Relaxed structures from a DFT study of Si on Ti's site paired with one Ti vacancy in TiSi (Pnma)

They can include metastable forms and reference structures, such as a clean host or a free molecule. Learned potentials proposed many of the starting structures, and made any amorphous part.

A periodic cell (Si49Ti46), relaxed in r2SCAN:
95
Lattice="6.5063 0 9.9791 6.5063 0 -9.9791 6.5063 10.8941 0" pbc="T T T"
Si 12.728 10.002 -8.178
Ti 10.909 8.17 -8.127
Si 6.892 0.96 -6.781
Ti 8.612 6.382 -6.848
Si 13.286 8.164 -6.755
Si 9.948 4.47 -5.796
Si 10.057 8.179 -5.714
Ti 5.359 2.732 -5.631
Ti 11.858 6.334 -5.627
Ti 11.877 10.003 -5.632
Ti 7.652 0.891 -4.328
Si 9.434 2.751 -4.257
Ti 7.648 4.567 -4.332
Si 9.499 6.341 -4.299
Ti 14.158 8.178 -4.344
Si 9.476 9.994 -4.278
Si 15.991 9.984 -4.264
Si 6.229 2.726 -3.229
Si 6.217 6.359 -3.221
Si 12.723 6.363 -3.213
Si 12.721 9.995 -3.204
Ti 4.394 0.92 -3.141
Ti 10.898 0.916 -3.131
Ti 10.911 4.534 -3.147
Ti 10.901 8.179 -3.142
Ti 8.619 6.349 -1.874
Ti 8.617 10.005 -1.866
Ti 15.123 9.995 -1.851
Ti 8.613 2.73 -1.838
Si 6.793 4.547 -1.776
Si 13.301 4.542 -1.774
Ti 15.116 6.369 -1.85
Si 6.795 8.171 -1.781
Si 13.285 8.185 -1.763
Si 6.79 0.918 -1.75
Si 3.538 0.938 -0.734
Si 10.053 0.914 -0.714
Ti 5.358 2.763 -0.676
Si 3.514 4.526 -0.71
Si 10.054 4.542 -0.725
Si 10.042 8.154 -0.738
Si 16.553 8.178 -0.718
Ti 11.878 2.724 -0.632
Ti 5.35 6.35 -0.635
Ti 11.874 6.357 -0.629
Ti 11.836 10.005 -0.613
Ti 18.386 9.994 -0.631
Ti 1.119 0.916 0.611
Ti 7.696 0.939 0.641
Ti 7.652 4.537 0.64
Ti 14.185 4.524 0.632
Ti 7.631 8.158 0.635
Ti 14.158 8.167 0.645
Si 9.485 2.738 0.725
Si 9.468 6.35 0.717
Si 15.973 6.362 0.723
Si 9.399 9.942 0.67
Si 15.983 9.992 0.727
Si 3.07 2.665 0.845
Si 6.135 2.686 1.776
Si 12.759 2.732 1.777
Ti 4.438 4.588 1.82
Si 12.739 6.34 1.795
Si 6.233 6.361 1.776
Si 12.738 10.031 1.775
Ti 10.904 0.918 1.853
Ti 10.902 4.545 1.858
Ti 10.895 8.184 1.85
Si 4.17 0.436 2.104
Ti 8.643 2.746 3.129
Ti 8.617 6.361 3.135
Ti 8.615 9.955 3.135
Ti 15.116 9.999 3.132
Si 6.824 0.944 3.233
Si 6.793 4.53 3.189
Si 13.405 4.493 3.207
Si 13.286 8.183 3.212
Si 10.058 0.917 4.259
Si 3.426 0.966 4.309
Si 10.055 4.548 4.267
Ti 11.875 6.352 4.339
Si 10.053 8.162 4.28
Ti 11.849 10.009 4.337
Ti 5.362 2.732 4.359
Ti 7.653 0.915 5.627
Ti 7.642 4.54 5.619
Ti 14.164 8.167 5.621
Si 9.475 2.731 5.702
Si 9.471 6.353 5.715
Si 6.216 2.726 6.76
Ti 10.906 4.537 6.847
Ti 10.903 8.165 6.848
Si 12.721 9.987 6.755
Ti 8.622 2.723 8.116
Si 6.79 0.913 8.196

A periodic cell (Si49Ti46), relaxed in r2SCAN:
95
Lattice="6.5063 0 9.9791 6.5063 0 -9.9791 6.5063 10.8941 0" pbc="T T T"
Si 12.733 9.991 -8.209
Ti 10.907 8.173 -8.128
Ti 8.657 2.659 -6.856
Ti 8.619 6.371 -6.853
Si 6.782 0.908 -6.764
Si 13.303 8.173 -6.771
Si 10.042 4.535 -5.732
Si 10.05 8.176 -5.718
Ti 5.375 2.739 -5.633
Ti 11.87 6.346 -5.639
Ti 11.876 9.988 -5.627
Ti 7.642 4.555 -4.368
Ti 7.645 0.897 -4.334
Si 9.474 6.357 -4.28
Ti 14.151 8.157 -4.348
Si 9.472 9.993 -4.274
Si 9.454 2.759 -4.229
Si 15.967 9.924 -4.226
Si 6.226 2.728 -3.221
Si 6.23 6.363 -3.217
Si 12.727 6.357 -3.223
Si 12.723 9.983 -3.207
Ti 4.393 0.914 -3.135
Ti 10.889 0.904 -3.105
Ti 10.902 4.552 -3.13
Ti 10.899 8.172 -3.146
Ti 8.618 6.363 -1.86
Ti 15.116 6.369 -1.858
Ti 8.614 9.987 -1.859
Si 6.793 0.915 -1.757
Ti 8.608 2.728 -1.832
Si 13.308 4.537 -1.782
Si 6.801 4.55 -1.779
Si 6.801 8.175 -1.775
Si 13.287 8.17 -1.76
Ti 15.111 9.987 -1.83
Si 3.531 0.901 -0.728
Si 10.043 0.911 -0.703
Ti 5.359 2.756 -0.683
Si 3.521 4.548 -0.72
Si 10.031 4.556 -0.7
Ti 11.873 6.329 -0.667
Si 10.077 8.158 -0.726
Si 16.55 8.178 -0.715
Ti 11.859 10.002 -0.668
Ti 11.872 2.729 -0.641
Ti 5.361 6.359 -0.643
Ti 18.381 9.991 -0.642
Ti 1.146 0.914 0.62
Ti 7.688 0.923 0.648
Ti 14.185 4.524 0.638
Ti 7.668 4.553 0.636
Ti 7.657 8.176 0.63
Ti 14.161 8.176 0.644
Si 9.479 2.734 0.727
Si 15.965 6.367 0.716
Si 15.978 9.988 0.733
Si 3.097 2.679 0.759
Si 9.574 6.416 0.78
Si 9.574 9.92 0.751
Si 6.135 2.687 1.747
Si 12.749 2.719 1.766
Ti 4.41 4.599 1.837
Si 6.239 6.366 1.765
Si 12.637 6.402 1.778
Si 12.603 10.001 1.783
Ti 10.911 0.911 1.852
Ti 10.921 4.521 1.857
Si 4.12 0.617 2.272
Ti 8.625 2.74 3.129
Ti 15.113 9.988 3.13
Si 6.821 0.925 3.192
Si 6.772 4.518 3.183
Si 13.325 4.544 3.177
Ti 8.587 6.345 3.152
Si 13.239 8.189 3.2
Ti 8.601 9.998 3.16
Si 10.085 8.165 4.197
Si 10.055 0.913 4.262
Ti 5.328 2.685 4.316
Si 10.053 4.543 4.26
Ti 11.888 6.334 4.364
Ti 11.852 10.034 4.352
Si 3.469 0.899 4.457
Ti 7.644 0.911 5.609
Ti 7.654 4.546 5.605
Ti 14.158 8.178 5.609
Si 9.474 2.73 5.707
Si 9.483 6.372 5.703
Si 6.212 2.728 6.745
Ti 10.907 4.545 6.841
Si 12.726 9.988 6.758
Ti 10.905 8.159 6.857
Ti 8.616 2.721 8.123
Si 6.797 0.914 8.197

A periodic cell (Si49Ti46), relaxed in r2SCAN:
95
Lattice="6.5063 0 9.9791 6.5063 0 -9.9791 6.5063 10.8941 0" pbc="T T T"
Si 12.738 9.992 -8.205
Ti 10.921 8.162 -8.129
Si 6.779 0.906 -6.75
Ti 8.627 2.698 -6.837
Ti 8.625 6.347 -6.844
Si 13.315 8.174 -6.77
Si 10.164 4.484 -5.708
Si 10.035 8.181 -5.724
Ti 5.369 2.727 -5.628
Ti 11.87 6.376 -5.641
Ti 11.869 9.98 -5.627
Ti 7.645 4.55 -4.356
Ti 14.155 8.154 -4.351
Ti 7.642 0.91 -4.335
Si 9.479 6.344 -4.309
Si 9.473 9.99 -4.27
Si 15.96 9.965 -4.26
Si 9.49 2.763 -4.231
Si 6.222 2.727 -3.219
Si 12.727 6.348 -3.229
Si 6.224 6.362 -3.223
Si 12.727 9.986 -3.213
Ti 4.396 0.91 -3.136
Ti 10.888 0.895 -3.094
Ti 10.897 4.564 -3.111
Ti 10.903 8.164 -3.144
Ti 8.626 6.344 -1.878
Ti 15.115 6.362 -1.874
Si 6.787 0.91 -1.754
Ti 8.605 2.724 -1.843
Si 13.301 4.521 -1.783
Si 6.798 4.551 -1.782
Si 6.806 8.18 -1.779
Si 13.296 8.161 -1.78
Ti 8.623 10.011 -1.842
Ti 15.117 9.989 -1.845
Si 3.572 0.92 -0.722
Si 10.041 0.912 -0.702
Ti 5.361 2.77 -0.681
Si 10.044 4.529 -0.716
Si 3.53 4.566 -0.743
Si 10.042 8.15 -0.733
Si 16.559 8.178 -0.729
Ti 11.872 9.954 -0.654
Ti 11.882 2.723 -0.627
Ti 11.869 6.345 -0.646
Ti 5.37 6.361 -0.636
Ti 18.384 9.996 -0.643
Ti 7.682 0.914 0.646
Ti 7.658 4.529 0.64
Ti 14.181 4.525 0.635
Ti 7.678 8.194 0.641
Ti 14.165 8.168 0.637
Ti 1.169 0.912 0.659
Si 3.041 2.744 0.736
Si 9.472 2.727 0.734
Si 9.464 6.344 0.714
Si 15.972 6.37 0.709
Si 9.562 9.982 0.748
Si 15.983 9.981 0.729
Si 6.115 2.682 1.752
Si 12.743 2.719 1.78
Ti 4.407 4.609 1.81
Si 6.266 6.35 1.786
Si 12.755 6.337 1.765
Ti 10.927 8.116 1.84
Si 12.675 10.023 1.776
Ti 10.905 0.91 1.853
Ti 10.912 4.536 1.851
Si 3.879 0.907 2.166
Ti 8.607 2.716 3.126
Ti 8.601 6.325 3.128
Ti 15.105 10.005 3.123
Si 6.673 0.957 3.247
Si 6.669 4.45 3.248
Si 13.318 4.534 3.214
Si 13.301 8.176 3.184
Ti 8.613 10.002 3.154
Si 10.033 8.157 4.245
Si 10.051 0.907 4.262
Si 10.048 4.533 4.261
Ti 11.874 6.356 4.338
Ti 11.835 9.966 4.334
Si 3.573 0.947 4.437
Ti 7.665 0.912 5.621
Ti 7.678 4.544 5.632
Ti 14.156 8.18 5.615
Si 9.475 2.723 5.706
Si 9.484 6.355 5.703
Si 6.194 2.727 6.706
Ti 10.909 4.542 6.836
Ti 10.911 8.177 6.834
Si 12.73 9.996 6.751
Ti 8.62 2.717 8.136
Si 6.795 0.93 8.206

A periodic cell (Si49Ti46), relaxed in r2SCAN:
95
Lattice="6.5063 0 9.9791 6.5063 0 -9.9791 6.5063 10.8941 0" pbc="T T T"
Si 12.733 9.991 -8.214
Ti 10.907 8.186 -8.13
Ti 8.663 2.695 -6.86
Si 6.803 0.909 -6.78
Ti 8.613 6.362 -6.847
Si 13.319 8.187 -6.773
Si 10.055 4.547 -5.722
Si 10.051 8.174 -5.714
Ti 5.37 2.719 -5.636
Ti 11.872 6.367 -5.639
Ti 11.876 9.993 -5.636
Ti 7.651 4.543 -4.353
Ti 14.157 8.168 -4.353
Ti 7.651 0.909 -4.35
Si 9.476 6.361 -4.271
Si 9.474 9.99 -4.277
Si 9.471 2.755 -4.245
Si 15.977 9.957 -4.244
Ti 4.399 0.908 -3.153
Si 6.229 2.705 -3.211
Si 6.22 6.351 -3.223
Si 12.726 6.36 -3.223
Si 12.735 10.007 -3.211
Ti 10.896 0.909 -3.114
Ti 10.899 4.552 -3.126
Ti 10.908 8.184 -3.131
Ti 8.618 2.744 -1.864
Ti 8.613 6.339 -1.858
Ti 15.12 6.372 -1.858
Ti 8.608 9.984 -1.87
Ti 15.124 9.967 -1.864
Si 6.787 4.539 -1.773
Si 13.298 4.542 -1.78
Si 6.792 8.169 -1.78
Si 13.294 8.172 -1.774
Si 6.823 0.909 -1.689
Si 3.528 0.908 -0.76
Si 10.002 0.909 -0.725
Ti 5.327 2.754 -0.673
Si 3.518 4.549 -0.722
Si 10.047 4.522 -0.694
Si 10.024 8.162 -0.722
Si 16.553 8.19 -0.694
Ti 11.833 9.957 -0.674
Ti 11.878 2.715 -0.641
Ti 5.354 6.351 -0.644
Ti 11.86 6.361 -0.644
Ti 18.384 9.997 -0.641
Ti 1.129 0.909 0.613
Ti 14.175 4.524 0.628
Ti 7.651 4.551 0.636
Ti 7.669 8.188 0.628
Ti 14.157 8.161 0.636
Si 3.041 2.699 0.732
Si 9.375 2.674 0.704
Si 9.474 6.349 0.719
Si 15.98 6.363 0.719
Si 9.547 10.013 0.732
Si 15.881 10.038 0.703
Ti 10.917 0.909 1.841
Si 6.251 2.681 1.753
Si 12.733 2.72 1.765
Ti 10.907 4.526 1.849
Ti 4.411 4.579 1.847
Si 12.739 6.334 1.766
Si 6.233 6.378 1.766
Ti 10.917 8.132 1.847
Si 12.756 10.031 1.753
Si 4.358 0.911 2.23
Ti 8.609 2.754 3.142
Ti 8.613 6.349 3.132
Ti 8.662 10.016 3.119
Ti 15.115 9.957 3.142
Si 6.764 4.538 3.189
Si 13.319 4.525 3.206
Si 13.27 8.174 3.188
Si 6.856 0.909 3.254
Si 10.043 0.909 4.238
Ti 5.344 2.7 4.326
Si 10.051 4.538 4.266
Ti 11.872 6.344 4.34
Si 10.055 8.165 4.257
Ti 11.851 10.011 4.326
Si 3.505 0.909 4.412
Ti 7.654 0.909 5.636
Ti 7.647 4.538 5.613
Ti 14.153 8.174 5.613
Si 9.474 2.721 5.702
Si 9.476 6.35 5.708
Si 6.211 2.726 6.753
Ti 10.908 4.527 6.848
Si 12.718 9.985 6.753
Ti 10.899 8.159 6.853
Ti 8.608 2.727 8.109
Si 6.796 0.908 8.194

A periodic cell (Si49Ti46), relaxed in r2SCAN:
95
Lattice="6.5063 0 9.9791 6.5063 0 -9.9791 6.5063 10.8941 0" pbc="T T T"
Si 12.797 9.944 -8.235
Ti 10.914 8.178 -8.12
Si 6.776 0.921 -6.775
Ti 8.582 2.754 -6.817
Ti 8.623 6.373 -6.845
Si 13.312 8.16 -6.747
Si 10.056 4.55 -5.718
Si 10.062 8.189 -5.714
Ti 5.371 2.746 -5.619
Ti 11.875 6.362 -5.628
Ti 11.89 9.992 -5.626
Ti 7.666 0.922 -4.351
Ti 7.665 4.553 -4.349
Si 9.49 6.368 -4.282
Ti 14.166 8.193 -4.337
Si 9.487 10 -4.264
Si 16.002 10.017 -4.283
Si 9.485 2.733 -4.248
Si 6.232 2.734 -3.211
Si 6.23 6.381 -3.223
Si 12.739 6.37 -3.212
Si 12.73 10.01 -3.2
Ti 4.389 0.926 -3.086
Ti 10.916 0.919 -3.127
Ti 10.913 4.554 -3.127
Ti 10.913 8.182 -3.136
Ti 8.638 6.328 -1.896
Ti 15.131 6.379 -1.853
Ti 8.621 10.008 -1.857
Ti 15.138 10.007 -1.855
Ti 8.625 2.741 -1.838
Si 6.801 4.554 -1.769
Si 13.321 4.551 -1.771
Si 13.301 8.192 -1.762
Si 6.8 0.921 -1.743
Si 6.827 8.164 -1.725
Si 10.063 0.921 -0.711
Ti 5.36 2.77 -0.666
Si 3.521 4.547 -0.701
Si 10.063 4.553 -0.695
Ti 5.336 6.354 -0.663
Si 10.04 8.162 -0.749
Si 16.564 8.188 -0.716
Si 3.522 0.864 -0.629
Ti 11.889 2.729 -0.637
Ti 11.882 6.367 -0.637
Ti 11.858 9.999 -0.591
Ti 18.377 9.998 -0.648
Ti 7.706 0.947 0.648
Ti 1.142 0.973 0.648
Ti 7.668 4.517 0.64
Ti 14.175 4.543 0.642
Ti 14.17 8.183 0.641
Si 9.51 2.737 0.737
Si 9.364 6.399 0.681
Si 15.983 6.372 0.721
Si 8.763 9.536 0.693
Si 15.994 9.999 0.729
Si 3.08 2.701 0.799
Si 6.34 6.431 1.707
Si 10.506 10.854 1.728
Si 6.142 2.702 1.781
Si 12.715 2.756 1.786
Si 12.738 6.369 1.764
Ti 10.885 8.16 1.824
Si 12.765 10.022 1.768
Ti 10.925 0.909 1.863
Ti 4.427 4.596 1.859
Ti 10.901 4.584 1.856
Ti 8.639 2.753 3.14
Ti 15.131 10.011 3.142
Si 6.795 0.956 3.225
Si 6.787 4.556 3.169
Si 13.298 4.566 3.222
Ti 8.629 6.35 3.154
Si 13.298 8.188 3.198
Ti 8.603 9.998 3.173
Si 3.573 0.966 4.215
Si 10.069 0.926 4.281
Si 10.057 4.554 4.28
Ti 11.872 6.378 4.342
Si 10.047 8.177 4.266
Ti 11.851 10.011 4.301
Ti 5.382 2.761 4.376
Ti 7.664 0.92 5.63
Ti 7.651 4.553 5.615
Ti 14.159 8.182 5.613
Si 9.482 2.74 5.728
Si 9.479 6.369 5.72
Si 6.239 2.733 6.772
Ti 10.914 8.186 6.836
Si 12.738 9.981 6.754
Ti 10.915 4.555 6.865
Si 6.803 0.913 8.209
Ti 8.635 2.706 8.156

A periodic cell (Si49Ti46), relaxed in r2SCAN:
95
Lattice="6.5063 0 9.9791 6.5063 0 -9.9791 6.5063 10.8941 0" pbc="T T T"
Ti 10.876 8.172 -8.124
Si 12.779 9.849 -8.111
Si 6.884 0.842 -6.783
Ti 8.613 2.721 -6.834
Ti 8.612 6.349 -6.849
Si 10.05 4.543 -5.716
Si 10.054 8.177 -5.726
Ti 5.36 2.683 -5.641
Ti 11.842 6.377 -5.638
Ti 11.732 10.073 -5.614
Si 14.052 9.369 -5.479
Ti 7.663 4.519 -4.355
Ti 7.67 0.918 -4.314
Si 9.507 2.722 -4.277
Si 9.47 6.357 -4.288
Si 9.436 9.992 -4.273
Si 15.995 9.956 -4.22
Si 12.813 6.425 -3.278
Ti 4.394 0.906 -3.154
Si 6.213 2.724 -3.212
Si 6.225 6.329 -3.221
Si 12.741 9.956 -3.233
Ti 10.906 0.92 -3.125
Ti 10.917 4.565 -3.146
Ti 10.879 8.169 -3.143
Ti 8.613 2.71 -1.856
Ti 8.623 6.344 -1.876
Ti 8.61 9.976 -1.858
Si 6.759 0.903 -1.774
Si 6.797 4.533 -1.77
Si 13.279 4.56 -1.8
Ti 15.128 6.343 -1.842
Si 6.772 8.161 -1.82
Si 13.315 8.179 -1.789
Ti 15.112 10.007 -1.816
Si 3.542 0.941 -0.757
Si 10.061 8.153 -0.755
Si 10.053 0.903 -0.71
Si 3.539 4.542 -0.72
Si 10.06 4.518 -0.738
Si 16.555 8.171 -0.724
Ti 5.36 2.739 -0.63
Ti 11.883 2.71 -0.632
Ti 5.372 6.348 -0.623
Ti 11.877 6.354 -0.649
Ti 11.85 9.985 -0.624
Ti 18.388 9.978 -0.615
Ti 7.647 8.108 0.516
Ti 1.127 0.9 0.626
Ti 7.643 0.913 0.639
Ti 14.152 4.532 0.625
Ti 14.145 8.174 0.641
Si 9.499 10.011 0.628
Si 2.962 2.729 0.735
Si 9.48 2.718 0.728
Ti 7.648 4.556 0.65
Si 9.497 6.326 0.676
Si 15.974 6.358 0.72
Si 15.974 9.985 0.73
Ti 4.405 0.917 1.846
Si 6.221 2.742 1.779
Si 12.731 2.705 1.793
Si 12.739 6.341 1.775
Ti 10.914 8.138 1.838
Si 12.718 9.99 1.787
Ti 10.921 0.884 1.872
Ti 10.909 4.539 1.86
Ti 4.42 4.569 1.855
Si 6.267 6.465 1.873
Si 8.609 9.011 2.572
Ti 8.599 2.766 3.133
Ti 8.668 6.324 3.094
Ti 15.098 9.989 3.134
Si 6.787 0.925 3.211
Si 13.303 4.52 3.211
Si 6.782 4.585 3.219
Si 13.298 8.163 3.216
Si 3.487 0.866 4.245
Si 9.98 0.941 4.266
Si 10.061 4.542 4.293
Si 10.123 8.13 4.285
Ti 5.36 2.739 4.354
Ti 11.908 6.315 4.356
Ti 11.888 10.002 4.368
Ti 7.624 0.917 5.631
Ti 7.653 4.534 5.62
Ti 14.136 8.166 5.621
Si 9.466 2.732 5.721
Si 9.39 6.393 5.687
Si 6.212 2.734 6.767
Ti 10.904 4.54 6.838
Si 12.708 9.991 6.765
Ti 10.927 8.138 6.857
Ti 8.598 2.741 8.13
Si 6.786 0.904 8.202

A periodic cell (Si49Ti46), relaxed in r2SCAN:
95
Lattice="6.5063 0 9.9791 6.5063 0 -9.9791 6.5063 10.8941 0" pbc="T T T"
Si 12.738 9.974 -8.19
Ti 10.908 8.18 -8.119
Ti 8.609 2.775 -6.809
Ti 8.614 6.356 -6.835
Si 6.882 0.864 -6.738
Si 13.433 8.231 -6.686
Si 10.06 4.56 -5.689
Si 10.04 8.176 -5.709
Ti 5.361 2.719 -5.622
Ti 11.858 6.386 -5.63
Ti 11.808 10.003 -5.649
Ti 7.662 0.972 -4.311
Ti 7.656 4.548 -4.338
Si 9.474 6.368 -4.257
Si 9.475 9.992 -4.274
Si 15.895 9.956 -4.279
Si 9.5 2.758 -4.238
Si 12.832 6.412 -3.259
Si 12.823 9.932 -3.291
Si 6.212 2.74 -3.197
Si 6.214 6.363 -3.203
Ti 4.418 0.898 -3.136
Ti 10.904 0.896 -3.138
Ti 10.924 4.573 -3.111
Ti 10.914 8.176 -3.141
Ti 8.633 9.987 -1.867
Si 6.772 0.898 -1.786
Ti 8.608 2.718 -1.84
Si 6.793 4.549 -1.756
Si 13.285 4.552 -1.778
Ti 15.13 6.34 -1.823
Ti 8.618 6.353 -1.843
Si 6.799 8.178 -1.759
Si 13.334 8.174 -1.783
Ti 15.13 10.004 -1.846
Si 10.073 8.142 -0.751
Si 3.559 0.941 -0.737
Si 10.05 0.909 -0.714
Si 3.543 4.544 -0.701
Si 10.05 4.535 -0.707
Si 16.552 8.177 -0.726
Ti 11.876 9.976 -0.651
Ti 5.366 2.739 -0.626
Ti 11.876 2.719 -0.615
Ti 5.367 6.367 -0.618
Ti 11.878 6.354 -0.634
Ti 18.378 9.986 -0.62
Ti 7.642 0.913 0.637
Ti 14.154 4.541 0.649
Ti 14.155 8.17 0.648
Si 9.529 9.98 0.588
Ti 1.174 0.89 0.674
Si 9.473 2.719 0.739
Ti 7.65 4.55 0.664
Si 9.484 6.357 0.733
Si 15.982 6.366 0.735
Ti 7.678 8.187 0.664
Si 15.973 9.987 0.732
Si 2.972 2.728 0.753
Si 6.207 2.724 1.791
Si 12.742 2.707 1.814
Si 6.242 6.396 1.817
Si 12.72 6.359 1.787
Si 12.742 9.988 1.777
Ti 4.37 0.873 1.886
Ti 10.912 0.898 1.875
Ti 10.902 4.535 1.877
Ti 4.405 4.559 1.874
Ti 10.901 8.19 1.868
Si 9.05 9.948 2.877
Ti 8.624 6.279 3.129
Ti 15.118 9.996 3.143
Si 6.782 0.91 3.227
Ti 8.606 2.738 3.152
Si 6.77 4.539 3.241
Si 13.283 4.552 3.231
Si 13.299 8.174 3.227
Si 3.471 0.912 4.289
Si 10.037 0.922 4.274
Si 10.057 4.542 4.318
Si 9.982 8.142 4.267
Ti 5.347 2.723 4.367
Ti 11.871 6.364 4.367
Ti 11.873 9.986 4.356
Ti 7.645 0.908 5.641
Ti 7.656 4.51 5.64
Ti 14.151 8.178 5.64
Si 9.484 2.715 5.734
Si 9.366 6.386 5.709
Si 6.209 2.72 6.784
Ti 10.898 8.182 6.835
Si 12.722 9.989 6.771
Ti 10.902 4.55 6.86
Ti 8.609 2.738 8.143
Si 6.8 0.906 8.225

A periodic cell (Si49Ti46), relaxed in r2SCAN:
95
Lattice="6.5063 0 9.9791 6.5063 0 -9.9791 6.5063 10.8941 0" pbc="T T T"
Si 12.834 10.064 -8.254
Ti 10.891 8.178 -8.125
Ti 8.596 6.337 -6.856
Ti 8.558 2.788 -6.813
Si 13.365 8.244 -6.794
Si 6.613 0.961 -6.673
Si 10.048 4.551 -5.713
Si 10.015 8.16 -5.728
Ti 11.857 6.374 -5.64
Ti 11.81 9.952 -5.624
Ti 7.633 4.545 -4.357
Ti 7.64 0.926 -4.341
Si 9.47 2.73 -4.276
Si 9.457 6.355 -4.274
Ti 14.134 8.153 -4.342
Si 9.462 9.991 -4.285
Si 15.943 9.979 -4.282
Si 6.206 2.731 -3.213
Si 12.716 6.347 -3.22
Si 6.199 6.361 -3.22
Ti 10.902 8.169 -3.168
Si 12.718 9.99 -3.235
Ti 4.389 0.913 -3.144
Ti 10.889 0.897 -3.14
Ti 10.899 4.532 -3.136
Ti 8.599 2.726 -1.864
Ti 8.593 6.354 -1.865
Ti 15.111 6.353 -1.865
Ti 8.627 9.962 -1.884
Ti 15.111 9.985 -1.857
Si 6.779 0.908 -1.779
Si 6.769 4.541 -1.776
Si 13.291 4.531 -1.774
Si 6.775 8.179 -1.78
Si 13.283 8.171 -1.782
Si 3.493 0.911 -0.756
Si 10.063 8.131 -0.772
Si 10.027 0.911 -0.722
Ti 11.821 2.731 -0.66
Si 3.529 4.536 -0.707
Si 10.022 4.542 -0.729
Si 16.538 8.172 -0.726
Ti 5.348 2.722 -0.636
Ti 11.862 6.335 -0.647
Ti 5.356 6.369 -0.635
Ti 11.854 9.991 -0.647
Ti 18.341 9.988 -0.645
Ti 7.63 0.91 0.634
Ti 7.631 4.558 0.635
Ti 14.147 4.555 0.64
Ti 7.649 8.13 0.604
Ti 14.15 8.163 0.628
Si 9.472 9.935 0.622
Si 2.857 2.685 0.694
Si 9.449 2.731 0.715
Si 9.468 6.351 0.719
Si 15.981 6.359 0.72
Si 15.964 9.987 0.719
Si 12.753 2.707 1.727
Ti 4.422 0.92 1.835
Si 6.22 2.738 1.774
Ti 4.379 4.52 1.842
Si 6.2 6.375 1.797
Si 12.713 6.359 1.762
Ti 10.929 8.148 1.81
Si 12.729 9.976 1.775
Ti 10.885 0.914 1.851
Ti 10.885 4.546 1.857
Si 2.089 0.355 2.364
Ti 8.601 2.734 3.133
Ti 8.589 6.358 3.123
Ti 15.118 9.993 3.13
Si 6.788 0.909 3.207
Si 6.769 4.548 3.215
Si 13.236 4.558 3.203
Si 13.296 8.164 3.206
Si 9.946 8.24 4.193
Si 3.528 0.883 4.256
Si 10.037 0.922 4.257
Ti 5.342 2.717 4.337
Si 10.011 4.567 4.266
Ti 11.836 6.382 4.348
Ti 11.813 2.796 4.372
Ti 11.884 9.968 4.354
Ti 7.628 0.907 5.618
Ti 7.639 4.546 5.629
Ti 14.138 8.18 5.628
Si 9.453 2.728 5.703
Si 9.474 6.386 5.69
Si 6.211 2.701 6.763
Ti 10.879 4.543 6.844
Ti 10.9 8.192 6.843
Si 12.721 10.011 6.77
Ti 8.613 2.74 8.103
Si 6.815 0.91 8.276

A periodic cell (Si49Ti46), relaxed in r2SCAN:
95
Lattice="6.5063 0 9.9791 6.5063 0 -9.9791 6.5063 10.8941 0" pbc="T T T"
Si 12.739 9.979 -8.203
Ti 10.917 8.159 -8.124
Si 6.795 0.9 -6.752
Ti 8.581 2.733 -6.79
Ti 8.628 6.347 -6.841
Si 13.312 8.165 -6.766
Si 10.064 4.532 -5.71
Si 10.057 8.168 -5.712
Ti 5.369 2.72 -5.622
Ti 11.886 6.342 -5.639
Ti 11.874 9.982 -5.627
Ti 14.182 8.18 -4.359
Ti 7.677 0.905 -4.338
Si 9.507 2.7 -4.261
Ti 7.676 4.524 -4.345
Si 9.499 6.344 -4.264
Si 9.482 9.983 -4.27
Si 16.012 10.005 -4.271
Ti 4.441 0.891 -3.167
Si 6.239 2.714 -3.207
Si 6.235 6.339 -3.22
Si 12.727 6.391 -3.229
Si 12.75 9.987 -3.223
Ti 10.934 0.908 -3.117
Ti 10.944 4.522 -3.126
Ti 10.906 8.186 -3.125
Ti 8.632 6.35 -1.855
Ti 15.132 6.413 -1.86
Ti 8.619 9.927 -1.862
Ti 15.14 9.981 -1.852
Si 6.81 0.9 -1.759
Ti 8.634 2.715 -1.848
Si 6.813 4.535 -1.772
Si 13.331 4.593 -1.804
Si 6.791 8.142 -1.765
Si 13.302 8.182 -1.769
Si 3.501 0.947 -0.788
Si 10.063 0.899 -0.712
Si 3.464 4.458 -0.734
Si 10.063 4.535 -0.717
Si 10.045 8.174 -0.691
Si 16.573 8.17 -0.71
Ti 11.877 9.968 -0.666
Ti 5.395 2.733 -0.649
Ti 11.892 2.717 -0.624
Ti 5.358 6.328 -0.638
Ti 11.877 6.363 -0.638
Ti 18.394 9.977 -0.639
Ti 7.671 0.905 0.648
Ti 7.659 4.516 0.645
Ti 7.684 8.185 0.634
Ti 14.173 8.174 0.643
Ti 1.155 0.908 0.651
Si 9.493 2.717 0.721
Ti 14.182 4.511 0.666
Si 9.478 6.343 0.723
Si 15.989 6.34 0.702
Si 15.991 9.982 0.728
Si 9.596 10.057 0.753
Si 3.196 2.551 0.948
Si 6.133 2.667 1.784
Si 12.721 2.719 1.801
Ti 4.409 4.556 1.847
Si 12.748 6.347 1.769
Si 6.248 6.358 1.76
Si 12.635 10.031 1.779
Ti 10.918 0.899 1.851
Ti 10.921 4.537 1.852
Ti 10.919 8.149 1.854
Ti 8.635 2.712 3.128
Ti 8.624 6.346 3.141
Ti 8.608 9.98 3.149
Ti 15.135 9.992 3.137
Si 6.758 0.904 3.214
Si 6.798 4.518 3.179
Si 13.297 4.542 3.23
Si 13.311 8.179 3.185
Si 3.59 0.906 4.207
Si 10.054 0.92 4.266
Si 10.05 4.512 4.272
Ti 11.873 6.356 4.348
Si 10.056 8.166 4.262
Ti 5.391 2.737 4.385
Ti 11.892 9.963 4.366
Ti 7.647 0.867 5.599
Ti 7.64 4.563 5.598
Ti 14.166 8.155 5.616
Si 9.484 6.345 5.711
Si 9.447 2.714 5.772
Si 6.285 2.714 6.768
Ti 10.934 4.534 6.839
Ti 10.907 8.149 6.842
Si 12.729 9.941 6.757
Si 6.825 0.849 8.168
Si 8.172 2.723 8.851
